Relaxed structures: AuSi on amorphous HfO2

The learned potential PET-MAD made the oxide and the electrode by melting and quenching. DFT then relaxed the atoms toward forces of 0.1 eV/Å.

A periodic stack of oxide and electrode (Au39Hf42O84Si39), relaxed in r2SCAN:
204
Lattice="10.5 0 0 0 10.5 0 0 0 27.5859" pbc="T T T"
Hf 4.838 9.88 0.212
Hf 1.304 0.704 0.349
Hf 0.186 8.136 0.446
O 8.04 4.947 0.577
O 9.881 1.506 0.722
Hf 7.941 0.711 0.755
O 5.875 1.528 0.766
O 0.246 4.09 1.022
O 1.696 7.066 1.353
O 9.071 9.431 1.396
O 1.275 9.53 1.522
O 7.081 6.962 1.744
O 6.538 9.821 1.664
O 5.82 4.103 1.806
O 2.584 4.712 1.793
O 4.165 8.822 1.831
O 9.814 6.916 1.973
O 1.582 1.805 2.068
O 7.934 2.353 2.218
Hf 10.062 2.607 2.498
Hf 7.53 5.027 2.575
Hf 0.921 5.491 2.577
O 4.229 0.795 2.85
Hf 5.76 2.281 2.764
Hf 8.4 8.13 2.788
Hf 2.438 8.452 2.772
O 9.42 4.454 3.162
Hf 5.42 9.677 3.369
Hf 2.612 1.749 3.776
O 9.611 1.198 3.875
O 1.206 3.537 3.859
O 1.453 7.01 3.93
O 1.861 10.13 3.919
O 6.535 0.879 4.016
O 7.975 6.332 4.109
O 4.338 2.905 4.154
O 4.088 8.439 4.343
O 7.064 8.817 4.279
O 7.019 3.764 4.409
O 9.734 8.615 4.566
Hf 0.207 10.463 5.01
Hf 7.916 1.816 5.181
O 4.966 5.785 5.383
O 1.373 1.58 5.459
Hf 8.547 5.018 5.521
O 0.109 5.359 5.628
O 9.341 3.137 5.799
Hf 0.672 7.289 5.797
Hf 1.041 3.555 5.943
Hf 4.921 3.906 5.881
O 8.69 0.138 6.076
O 2.934 3.964 6.071
Hf 4.329 7.471 6.096
Hf 8.018 8.776 6.051
O 2.457 7.057 6.426
O 6.406 2.122 6.494
O 9.014 7.017 6.55
O 0.772 9.324 6.658
O 6.159 8.397 6.82
Si 3.911 0.049 7.339
Au 6.979 4.926 7.939
Si 1.404 10.017 8.111
Si 6.453 2.143 8.202
Si 8.74 6.539 8.247
Au 2.492 1.789 8.269
Si 6.11 8.353 8.593
Au 4.641 3.538 8.8
Au 2.16 4.582 8.841
Au 3.224 8.646 8.838
Au 9.596 4.293 8.962
Au 4.827 6.382 8.95
Au 5.548 0.142 9.216
Si 8.683 2.037 9.151
Au 0.333 7.091 9.276
Au 8.398 8.682 9.255
Si 9.922 0.014 9.371
Si 0.857 2.852 9.831
Si 2.607 6.58 10.114
Si 7.998 5.188 10.875
Si 0.829 0.782 11.159
Au 1.477 8.747 11.21
Au 3.196 0.407 11.387
Si 7.968 1.824 11.444
Au 3.998 4.959 11.405
Au 5.297 8.654 11.44
Si 7.678 7.501 11.479
Au 5.858 0.855 12.003
Au 6.466 3.685 11.969
Au 8.28 9.87 12.147
Si 4.072 2.501 12.175
Si 0.905 3.537 12.159
Au 1.414 6.114 12.226
Si 5.819 6.299 12.322
Si 9.615 5.101 12.592
Au 9.912 1.651 12.995
Au 9.577 7.557 13.069
Si 2.385 8.677 13.476
Au 2.701 3.773 13.846
Si 4.673 8.091 13.892
Au 8.582 3.883 14.369
Si 2.55 0.295 14.509
Si 8.638 0.243 14.669
Au 4.605 1.531 14.691
Au 5.145 5.709 14.708
Au 6.249 9.731 14.841
Au 1.152 7.186 14.92
Si 8.18 8.186 14.935
Si 0.51 1.175 15.246
Si 7.53 5.843 15.314
Au 7.205 1.847 15.745
Si 2.534 5.341 15.741
Au 0.529 3.465 15.921
Si 5.305 3.551 15.954
Au 3.65 9.221 16.172
Si 9.941 8.178 16.499
Si 1.202 9.86 16.673
Si 4.38 6.943 16.79
Au 3.055 3.076 16.967
Si 8.997 3.021 17.181
Au 0.359 5.934 17.308
Au 8.104 5.264 17.733
Si 6.136 3.725 18.15
Si 2.725 5.79 18.197
Si 6.399 6.989 18.208
Au 8.54 0.974 18.402
Si 4.368 9.811 18.541
Si 3.156 1.361 18.646
Si 9.336 9.113 18.587
Au 6.83 9.298 18.635
Au 5.801 1.426 18.709
Au 2.74 8.085 19.039
Au 0.971 10.421 18.984
Au 0.019 2.717 19.231
Si 9.749 6.795 19.262
Au 3.984 4.178 19.611
Si 5.679 5.752 20.053
Si 2.151 2.74 20.269
O 0.377 6.583 20.613
O 6.998 5.2 20.917
O 5.381 6.992 21.249
Hf 7.569 7.538 21.225
O 4.27 10.454 21.23
O 9.476 4.14 21.376
O 7.909 1.36 21.516
Hf 7.703 3.379 21.613
O 9.315 8.535 21.641
Hf 0.682 4.859 21.75
O 0.838 10.262 21.673
O 6.935 9.354 21.848
O 5.693 2.816 21.863
Hf 0.794 8.228 21.897
Hf 5.882 0.742 22.006
O 2.318 2.291 21.957
Hf 2.726 0.252 22.37
O 2.762 8.602 22.495
O 2.758 5.347 22.602
Hf 8.871 10.317 22.568
Hf 3.999 3.511 22.766
Hf 4.073 7.028 22.762
O 8.032 6.537 22.984
O 0.389 6.407 23.246
O 4.32 1.381 23.404
O 7.692 3.56 23.647
O 0.649 3.938 23.573
O 5.117 5.219 23.563
O 9.76 1.194 23.679
O 6.94 0.499 23.805
O 0.371 8.799 23.846
O 5.15 8.014 24.203
O 8.49 9.144 24.221
Hf 7.02 5.406 24.284
O 2.189 0.413 24.474
O 2.945 3.298 24.529
O 2.901 7.135 24.532
Hf 0.787 2.218 24.55
Hf 1.7 5.462 24.692
Hf 9.432 7.412 24.704
Hf 7.772 1.89 25.083
Hf 6.637 9.272 25.085
O 7.302 7.267 25.216
Hf 1.829 8.919 25.238
O 5.809 2.593 25.476
Hf 3.87 1.653 25.614
O 9.654 2.54 25.634
O 8.685 5.35 25.64
O 5.05 10.456 25.778
O 0.739 7.201 25.866
Hf 4.366 7.018 25.989
O 0.765 4.543 26.184
O 7.656 0.169 26.397
O 5.93 5.448 26.403
O 3.092 5.523 26.415
O 1.652 2.153 26.486
O 0.656 9.729 26.644
O 3.335 8.526 26.7
O 9.039 7.767 26.841
O 7.778 2.696 27.036
Hf 9.464 4.004 26.974
O 5.9 8.22 26.966
O 3.998 3.089 27.21
Hf 7.428 6.723 27.27
Hf 5.942 3.522 27.376
O 3.274 0.568 27.471
Hf 2.286 4.073 27.569

A periodic stack of oxide and electrode (Au39Hf42O84Si39), relaxed in r2SCAN:
204
Lattice="10.5 0 0 0 10.5 0 0 0 27.6491" pbc="T T T"
Hf 2.551 2.32 0.087
O 6.018 5.3 0.113
O 9.268 0.789 0.171
O 1.247 6.511 0.206
Hf 6.247 3.261 0.731
O 8.216 3.863 0.742
Hf 5.013 0.286 0.872
O 4.384 2.404 1.142
O 4.027 8.991 1.088
O 9.671 5.849 1.241
Hf 5.586 7.343 1.167
O 6.626 9.352 1.188
O 3.707 6.455 1.256
O 9.463 8.722 1.33
O 1.498 8.874 1.255
Hf 0.164 0.007 1.462
O 2.377 0.78 1.777
O 1.887 3.427 1.827
Hf 10.222 3.972 1.77
O 7.355 6.579 1.943
Hf 0.344 7.306 2.133
O 5.447 4.582 2.291
O 10.347 1.939 2.404
Hf 3.461 4.784 2.371
O 8.618 0.029 2.734
O 6.808 2.48 2.693
O 4.964 0.288 2.822
Hf 7.818 8.638 2.862
Hf 3.017 9.54 2.997
O 0.763 5.313 3.147
O 5.623 7.995 3.194
O 2.052 7.735 3.374
Hf 1.861 1.95 3.462
O 8.933 3.915 3.53
Hf 7.1 4.916 3.46
O 0.987 10.284 3.615
Hf 8.523 1.72 3.689
O 9.476 7.667 3.696
O 3.473 3.242 3.865
O 3.613 5.748 4.023
Hf 5.205 1.947 4.056
O 3.254 0.732 4.367
O 7.217 6.46 4.637
O 0.7 2.728 4.846
O 5.874 3.991 4.773
O 7.48 9.011 4.847
O 6.863 1.226 4.941
Hf 0.383 4.622 5.031
O 3.724 8.869 5.027
O 9.325 0.796 5.312
Hf 2.586 7.135 5.272
Hf 5.714 7.892 5.289
Hf 0.318 9.905 5.586
Hf 4.16 4.421 5.722
Hf 8.885 7.351 5.727
O 0.726 7.881 5.692
O 2.094 5.152 5.908
O 4.352 2.2 6.045
O 9.481 5.516 6.005
O 4.521 6.452 6.096
Hf 7.71 0.038 6.43
Hf 3.62 0.303 6.406
O 1.692 0.299 6.569
O 5.659 9.69 6.602
O 9.226 9.182 6.692
O 7.125 7.347 6.954
Au 6.179 4.087 8.04
Si 7.756 2.19 8.215
Si 6.971 6.443 8.369
Au 3.121 8.408 8.39
Si 5.196 9.528 8.352
Au 10.332 1.655 8.898
Au 4.659 1.419 8.968
Au 0.914 4.163 9.021
Au 9.226 5.832 9.046
Au 0.493 8.146 9.092
Au 7.212 0.102 9.286
Au 4.492 6.071 9.279
Si 2.365 2.206 9.461
Si 2.031 6.197 9.452
Si 8.97 3.535 9.703
Si 9.593 10.118 9.927
Si 4.615 3.723 9.967
Au 1.88 10.4 9.998
Au 6.303 8.06 10.111
Si 8.757 7.854 10.295
Au 2.462 3.783 11.407
Au 3.889 8.166 11.474
Au 6.558 1.237 11.677
Si 1.85 6.6 11.809
Au 8.305 3.544 12.028
Si 5.909 3.873 11.969
Si 2.204 1.079 12.117
Si 10.036 0.141 12.217
Si 5.805 9.578 12.218
Au 7.052 6.246 12.284
Au 9.842 6.829 12.341
Au 1.42 9.014 12.429
Au 0.256 2.415 12.783
Au 4.388 5.704 12.887
Au 4.228 2.149 12.975
Si 7.364 8.379 13.492
Si 9.912 4.682 13.594
Au 1.826 5.053 13.877
Au 3.834 9.942 13.858
Si 6.584 2.87 14.095
Au 9.598 9.199 14.193
Au 7.67 0.739 14.312
Si 1.567 10.016 14.926
Si 0.706 1.688 15.263
Si 3.997 5.38 15.308
Au 6.502 4.983 15.475
Si 6.831 7.37 15.535
Si 8.892 4.49 15.685
Au 4.468 2.985 15.787
Si 4.831 8.585 15.767
Si 8.935 2.113 15.899
Si 2.036 3.547 15.899
Au 0.932 7.885 15.897
Si 4.092 0.591 16.074
Si 8.964 8.016 16.403
Si 3.062 7.084 16.614
Au 6.327 10.287 16.935
Au 1.946 0.5 17.357
Au 9.933 5.909 17.384
Si 8.061 1.399 17.983
Si 1.78 3.787 18.289
Au 4.188 8.588 18.287
Si 8.651 9.439 18.293
Au 7.521 5.968 18.617
Si 10.353 1.015 18.73
Au 4.696 4.066 18.729
Au 9.832 3.434 18.79
Au 2.604 5.989 18.894
Si 3.246 1.906 18.995
Au 5.781 1.614 19.125
Si 7.176 3.644 19.348
Si 0.369 6.898 19.367
Au 0.317 9.323 19.587
Si 7.215 8.27 19.738
Si 5.534 9.878 19.886
Si 2.543 8.637 20.003
Au 5.427 6.327 20.204
O 2.725 1.402 20.557
O 10.251 6.296 20.856
O 7.245 3.951 21.064
Si 3.405 6.858 21.101
Hf 0.842 2.346 21.193
Hf 8.189 5.91 21.342
O 7.94 7.94 21.31
O 5.034 9.898 21.558
O 1.579 4.082 21.967
O 9.654 2.265 22.113
O 4.234 2.886 22.227
Hf 3.78 0.878 22.29
Hf 5.678 4.248 22.456
Hf 6.908 9.406 22.51
Hf 0.825 5.889 22.593
O 2.837 6.542 22.653
O 8.739 10.258 22.794
O 1.89 1.68 22.912
O 9.41 5.424 22.997
O 6.982 5.732 22.969
O 6.413 0.661 23.497
Hf 8.368 1.684 23.509
O 2.86 9.868 23.483
O 6.971 3.234 23.725
Hf 2.659 3.403 23.736
O 0.691 7.752 23.71
O 4.91 8.033 23.985
O 7.759 8.299 24.018
O 4.367 4.596 24.181
Hf 2.914 7.967 24.19
Hf 9.743 9.109 24.243
O 4.027 1.522 24.339
O 1.304 4.861 24.356
Hf 8.239 4.802 24.473
O 0.227 0.386 24.745
O 9.346 3.084 24.797
Hf 2.335 0.489 25.172
Hf 6.308 7.844 25.384
O 8.128 1 25.508
Hf 5.79 1.325 25.502
O 1.865 2.502 25.517
O 6.793 5.786 25.517
O 2.733 6.487 25.735
O 2.444 9.066 25.911
Hf 4.655 5.15 26.146
O 9.477 5.543 26.057
O 9.321 8.99 26.096
O 6.152 9.802 26.059
Hf 10.076 1.756 26.208
O 5.623 3.236 26.312
Hf 1.084 5.141 26.357
O 3.879 0.882 26.758
O 4.792 7.312 26.754
O 3.035 4.262 27.066
O 1.172 0.819 27.237
O 7.359 7.704 27.213
Hf 7.928 9.874 27.243
O 0.352 3.459 27.413
Hf 2.758 7.801 27.5
O 6.558 1.254 27.629
Hf 8.095 5.862 27.615

A periodic stack of oxide and electrode (Au39Hf42O84Si39), relaxed in r2SCAN:
204
Lattice="10.5 0 0 0 10.5 0 0 0 27.6437" pbc="T T T"
O 2.943 4.558 0.022
Hf 0.813 4.332 0.087
O 5.809 4.404 0.054
O 4.479 9.708 0.158
Hf 1.105 0.544 0.272
O 7.212 9.685 0.296
O 9.389 0.729 0.438
O 9.429 8.124 0.42
Hf 4.453 5.851 0.615
O 3.025 7.404 0.72
Hf 7.825 4.02 0.758
O 8.047 5.964 0.83
Hf 0.923 7.585 0.942
O 5.362 1.865 1.172
Hf 7.458 7.851 1.208
Hf 3.513 2.983 1.333
O 9.679 3.439 1.588
O 5.48 7.449 1.561
O 1.647 3.266 1.823
O 0.738 5.69 1.808
O 2.148 9.662 1.764
Hf 3.991 8.885 2.048
O 0.607 0.858 2.293
O 4.16 4.817 2.332
Hf 9.263 1.557 2.477
O 7.401 3.174 2.602
O 0.204 8.235 2.699
O 7.544 0.579 2.889
O 8.136 8.379 2.977
O 4.829 10.394 2.988
Hf 5.861 1.83 3.197
O 3.931 2.469 3.249
Hf 0.647 4.27 3.339
Hf 1.139 9.824 3.605
O 6.964 5.902 3.9
O 3.089 8.537 3.91
O 9.644 2.806 4.172
O 9.604 5.375 4.212
Hf 9.616 7.35 4.182
O 9.708 0.132 4.321
O 2.03 5.689 4.293
Hf 3.775 4.404 4.355
O 1.947 3.292 4.546
Hf 7.855 4.165 4.526
Hf 7.554 9.737 4.51
O 5.82 3.469 4.592
O 2.347 0.425 4.799
O 5.842 8.697 4.867
O 6.061 0.801 5.011
O 0.715 8.177 5.132
Hf 4.289 10.083 5.059
O 4.395 6.194 5.305
O 8.229 7.932 5.424
Hf 6.365 6.815 5.49
Hf 2.502 7.237 5.513
Hf 9.405 1.517 5.955
Hf 2.412 2.046 6.037
O 7.768 2.646 5.952
O 3.89 3.479 6.211
O 7.362 5.168 6.306
O 8.18 10.374 6.371
O 4.14 1.002 6.522
Hf 5.643 2.397 6.483
O 3.597 8.777 6.451
O 0.606 2.045 6.672
Si 7.407 5.116 8.025
Si 8.022 10.086 8.034
Si 3.467 8.822 8.167
Au 1.803 7.079 8.319
Au 7.691 7.544 8.288
Si 5.778 9.055 8.723
Au 5.471 3.954 8.824
Au 6.335 1.178 8.858
Au 9.419 1.34 8.938
Au 10.122 9.108 8.942
Si 9.038 3.715 8.98
Si 9.893 6.651 9.123
Au 0.762 4.627 9.211
Au 2.097 10.475 9.235
Au 4.572 6.725 9.317
Si 3.189 4.735 9.705
Si 1.225 2.308 9.885
Au 3.731 2.181 10.027
Au 6.766 5.767 10.787
Si 6.264 9.492 10.948
Si 8.17 3.611 11.176
Au 0.808 7.816 11.228
Au 3.755 8.751 11.304
Au 0.073 0.614 11.441
Si 9.048 6.66 11.381
Au 7.776 1.147 11.605
Si 4.877 0.76 11.68
Au 8.548 8.969 11.705
Au 5.819 3.071 11.845
Au 2.806 5.989 11.89
Au 1.943 2.942 12.162
Si 1.976 10.005 12.405
Au 6.026 7.854 12.82
Si 9.123 4.842 12.889
Si 4.078 4.329 12.974
Si 1.854 7.646 13.512
Si 9.134 0.456 13.583
Au 6.543 5.054 13.692
Si 3.602 0.618 13.794
Si 0.517 3.801 13.874
Au 6.045 0.899 14.008
Si 0.442 9.592 14.347
Au 3.108 2.814 14.745
Au 10.322 7.323 14.927
Au 7.678 9.393 14.938
Si 9.781 2.187 15.005
Si 3.229 9.035 14.96
Si 8.279 3.993 15.111
Si 6.1 7.158 15.115
Au 4.276 5.407 15.442
Au 1.369 5.041 15.748
Au 6.196 3.103 15.988
Si 8.078 7.408 16.327
Si 9.465 5.482 16.435
Au 1.515 10.119 16.421
Si 6.424 0.736 16.462
Au 4.592 8.148 16.792
Si 2.81 1.663 16.858
Si 10.226 1.366 17.182
Si 3.308 4.053 17.377
Si 4.416 0.218 17.722
Au 2.755 6.354 17.915
Au 8.254 0.331 18.028
Au 1.202 3.014 18.157
Si 5.421 3.49 18.237
Si 8.12 8.309 18.532
Au 10.478 9.442 18.63
Au 10.447 5.389 18.724
Si 5.83 7.242 18.915
Au 2.816 9.165 18.865
Au 8.985 3.105 19.017
Au 6.968 5.056 19.19
Si 1.063 7.459 19.231
Si 5.104 1.556 19.616
Au 6.411 9.851 19.736
Si 8.751 6.527 20.023
Si 7.543 1.651 20.165
Si 4.526 8.604 20.44
O 4.066 1.817 20.939
O 3.632 5.272 20.899
O 1.26 7.369 20.924
O 0.84 0.72 20.964
Hf 1.742 5.317 21.088
Hf 0.522 9.361 21.593
O 1.392 3.412 21.728
Hf 5.285 5.912 21.747
O 8.955 9.079 21.725
O 7.794 1.508 21.849
Hf 2.213 1.567 22
O 6.125 4.054 22.075
O 4.565 8.195 22.073
Hf 5.732 2.014 22.403
O 9.566 4.939 22.474
Hf 9.025 7.182 22.745
O 2.28 9.924 22.701
O 7.049 6.313 22.828
O 6.028 0.047 22.998
O 1.87 5.494 23.116
O 0.324 7.953 23.187
Hf 8.17 10.298 23.197
O 3.951 1.432 23.44
O 10.209 10.411 23.44
Hf 7.802 4.402 23.456
Hf 4.222 9.766 23.471
Hf 0.537 3.936 23.623
O 4.607 6.091 23.66
O 1.547 2.125 23.94
O 7.668 8.46 23.883
O 6.672 2.707 24.111
O 9.298 3.081 24.362
O 8.928 6.009 24.54
Hf 6.304 7.116 24.744
Hf 0.891 9.249 24.7
Hf 2.958 5.689 24.825
O 2.325 7.623 24.999
O 5.014 8.736 25.003
O 6.721 5.075 25.14
O 3.936 3.724 25.19
O 2.902 10.243 25.219
O 8.073 0.421 25.326
Hf 2.996 1.872 25.359
O 1.345 4.479 25.401
O 9.856 8.261 25.573
Hf 5.824 3.421 25.803
O 5.015 1.474 25.915
O 0.059 0.266 26.014
Hf 9.284 2.084 26.087
O 4.424 6.592 26.285
Hf 9.133 6.436 26.441
Hf 3.453 8.501 26.443
O 7.359 7.555 26.479
Hf 8.877 9.614 26.669
O 9.24 4.294 26.855
O 0.608 2.43 26.955
O 7.398 2.422 27.028
O 0.563 6.295 27.053
O 1.5 9.102 27.09
Hf 5.88 0.597 27.44
O 2.852 1.569 27.514

A periodic stack of oxide and electrode (Au39Hf42O84Si39), relaxed in r2SCAN:
204
Lattice="10.5 0 0 0 10.5 0 0 0 28.0578" pbc="T T T"
Hf 5.655 1.435 0.014
Hf 8.721 8.724 0.145
Hf 5.66 6.399 0.26
O 4.706 10.189 0.422
O 1.894 10.337 0.514
O 6.94 8.132 0.794
O 1.28 4.794 0.86
O 9.822 7.136 0.959
O 1.972 7.517 1.09
O 7.072 0.473 1.168
O 5.21 2.711 1.445
O 6.991 5.185 1.37
O 4.474 7.773 1.374
O 9.385 4.214 1.515
O 3.797 5.167 1.485
O 10.466 1.657 1.651
O 2.542 2.579 1.683
O 9.536 9.544 1.767
Hf 5.701 9.453 2.143
Hf 0.68 3.545 2.314
Hf 2.351 0.521 2.415
Hf 8.553 0.89 2.518
Hf 0.047 7.841 2.748
O 4.175 0.14 2.838
O 7.686 2.609 2.919
Hf 4.139 3.487 2.855
Hf 3.448 6.728 2.885
Hf 8.033 4.585 3.108
O 1.458 9.362 3.234
O 1.414 6.427 3.388
O 9.059 6.463 3.398
O 7.258 10.05 3.478
O 4.881 5.216 3.645
O 4.933 8.218 3.704
O 2.202 3.952 3.794
O 9.83 3.687 3.973
O 1.779 1.276 4.215
O 9.53 0.69 4.491
O 4.55 2.591 4.724
O 9.912 8.583 4.657
O 7.353 5.236 4.962
O 3.309 6.746 4.99
Hf 0.958 9.932 5.184
Hf 1.654 5.47 5.262
Hf 8.742 6.797 5.354
Hf 7.811 10.071 5.385
Hf 9.655 2.459 5.6
Hf 4.523 8.508 5.629
O 7.569 1.749 5.695
Hf 2.486 2.564 5.69
Hf 5.111 5.191 5.671
O 7.41 8.211 5.693
O 2.739 9.364 5.755
O 5.723 10.276 5.85
O 0.839 3.624 6.016
O 0.014 6.214 5.974
O 3.271 4.446 6.171
Hf 5.661 1.766 6.267
O 0.78 1.194 6.47
O 5.289 6.865 6.563
O 5.911 3.795 6.975
O 3.66 1.698 7.123
Au 10.43 8.934 8.039
Si 0.268 0.913 8.113
Au 8.406 0.253 8.32
Au 8.967 2.938 8.269
Au 6.144 7.789 8.442
Si 6.6 3.664 8.524
Si 9.61 5.193 8.552
Si 1.592 7.292 8.716
Si 8.599 7.354 8.742
Si 3.736 1.473 8.826
Au 1.454 4.886 8.959
Si 3.775 8.092 9.122
Au 6.11 1.385 9.202
Au 2.464 10.083 9.406
Au 1.403 2.161 9.924
Au 3.755 3.673 9.939
Si 6.721 9.534 9.911
Au 6.011 5.252 10.203
Au 8.989 9.068 10.675
Si 8.384 5.942 10.832
Au 10.003 3.924 10.873
Au 1.179 8.177 11.043
Au 3.876 7.156 11.419
Si 1.349 0.225 11.681
Au 7.669 0.904 11.777
Si 10.463 6.286 11.927
Si 5.853 8.624 11.938
Au 5.196 2.196 12.137
Au 7.611 3.664 12.153
Si 4.36 4.637 12.184
Si 1.285 2.99 12.432
Au 6.739 6.483 12.698
Si 9.764 0.322 12.777
Au 3.291 9.618 12.836
Au 2.154 5.245 13.059
Si 3.126 1.568 13.189
Au 9.902 8.33 13.247
Si 5.689 0.046 13.301
Au 9.674 2.609 13.738
Si 3.305 7.263 13.941
Au 5.664 4.27 14.255
Si 8.232 4.809 14.257
Si 10.431 5.914 14.272
Au 7.298 8.673 14.323
Si 9.66 10.01 15.118
Au 0.987 3.864 15.346
Au 5.387 6.852 15.316
Au 3.794 2.491 15.36
Au 5.913 0.09 15.829
Si 10.352 7.661 15.915
Si 2.336 8.163 15.878
Au 1.428 10.47 15.992
Au 8.078 6.613 16.111
Au 8.235 3.216 16.223
Si 8.179 0.725 16.45
Si 10.483 1.94 16.425
Si 4.726 4.728 16.531
Si 3.651 0.548 16.789
Si 4.553 8.543 16.808
Si 2.415 4.606 17.066
Au 1.481 6.877 17.816
Si 7.884 4.992 18.068
Si 6.579 0.21 18.415
Au 4.673 1.966 18.534
Au 9 10.094 18.605
Si 5.607 4.403 18.746
Si 0.333 1.602 18.758
Au 7.881 7.514 18.833
Au 1.296 9.812 18.932
Si 2.448 2.651 18.988
Si 5.52 8.434 19.006
Au 10.118 5.243 19.13
Au 7.248 2.547 19.167
Au 4.062 6.157 19.448
Si 10.214 7.861 19.375
Si 1.995 4.868 19.567
Si 3.217 8.534 19.636
Si 9.438 3.098 19.909
O 0.134 7.732 21.025
Hf 6.71 6.349 21.111
O 2.939 8.658 21.327
O 9.594 3.192 21.612
O 0.878 1.126 21.783
O 4.293 0.421 21.908
O 8.583 5.717 21.903
Hf 1.026 9.474 21.85
O 6.256 4.553 22.046
O 6.847 8.267 21.959
O 4.91 6.775 22.101
O 4.09 3.022 22.195
O 9.507 9.906 22.183
O 7.547 1.873 22.305
Hf 4.811 8.895 22.287
Hf 3.946 5.042 22.531
O 1.984 5.414 22.556
Hf 0.182 6.334 22.624
Hf 9.502 1.398 22.723
Hf 2.63 1.685 22.666
Hf 5.61 1.629 22.932
Hf 7.984 4.029 22.869
O 1.14 7.996 23.403
Hf 8.026 9.076 23.389
O 2.089 10.349 23.468
O 6.09 10.108 23.599
O 9.186 7.512 23.694
O 4.057 8.501 24.139
O 4.058 1.494 24.269
O 1.655 2.566 24.345
O 9.263 2.773 24.293
O 10.201 5.281 24.321
O 8.68 0.284 24.365
O 4.479 4.822 24.39
O 7.43 5.109 24.529
O 6.535 2.627 24.584
Hf 2.133 8.917 24.901
O 7.228 8.184 25.189
Hf 8.659 6.546 25.386
Hf 0.362 3.745 25.568
Hf 5.882 4.322 25.617
Hf 5.491 9.215 25.555
Hf 2.785 1.387 25.769
Hf 8.073 1.537 25.787
O 1.13 0.087 25.967
O 3.57 9.984 26.156
O 6.41 0.389 26.331
O 1.82 4.98 26.477
O 1.986 7.802 26.59
O 9.709 7.761 26.645
O 9.697 5.18 26.802
O 9.556 2.588 26.854
O 7.137 5.806 26.906
O 4.902 7.826 26.923
O 4.093 2.372 26.984
O 1.543 2.499 27.056
O 9.049 0.075 27.239
O 6.978 2.951 27.163
O 4.686 4.966 27.194
Hf 0.315 0.922 27.684
Hf 0.781 6.505 27.698
Hf 2.969 4.003 27.897
Hf 8.266 4.342 27.969
Hf 3.241 8.753 27.98
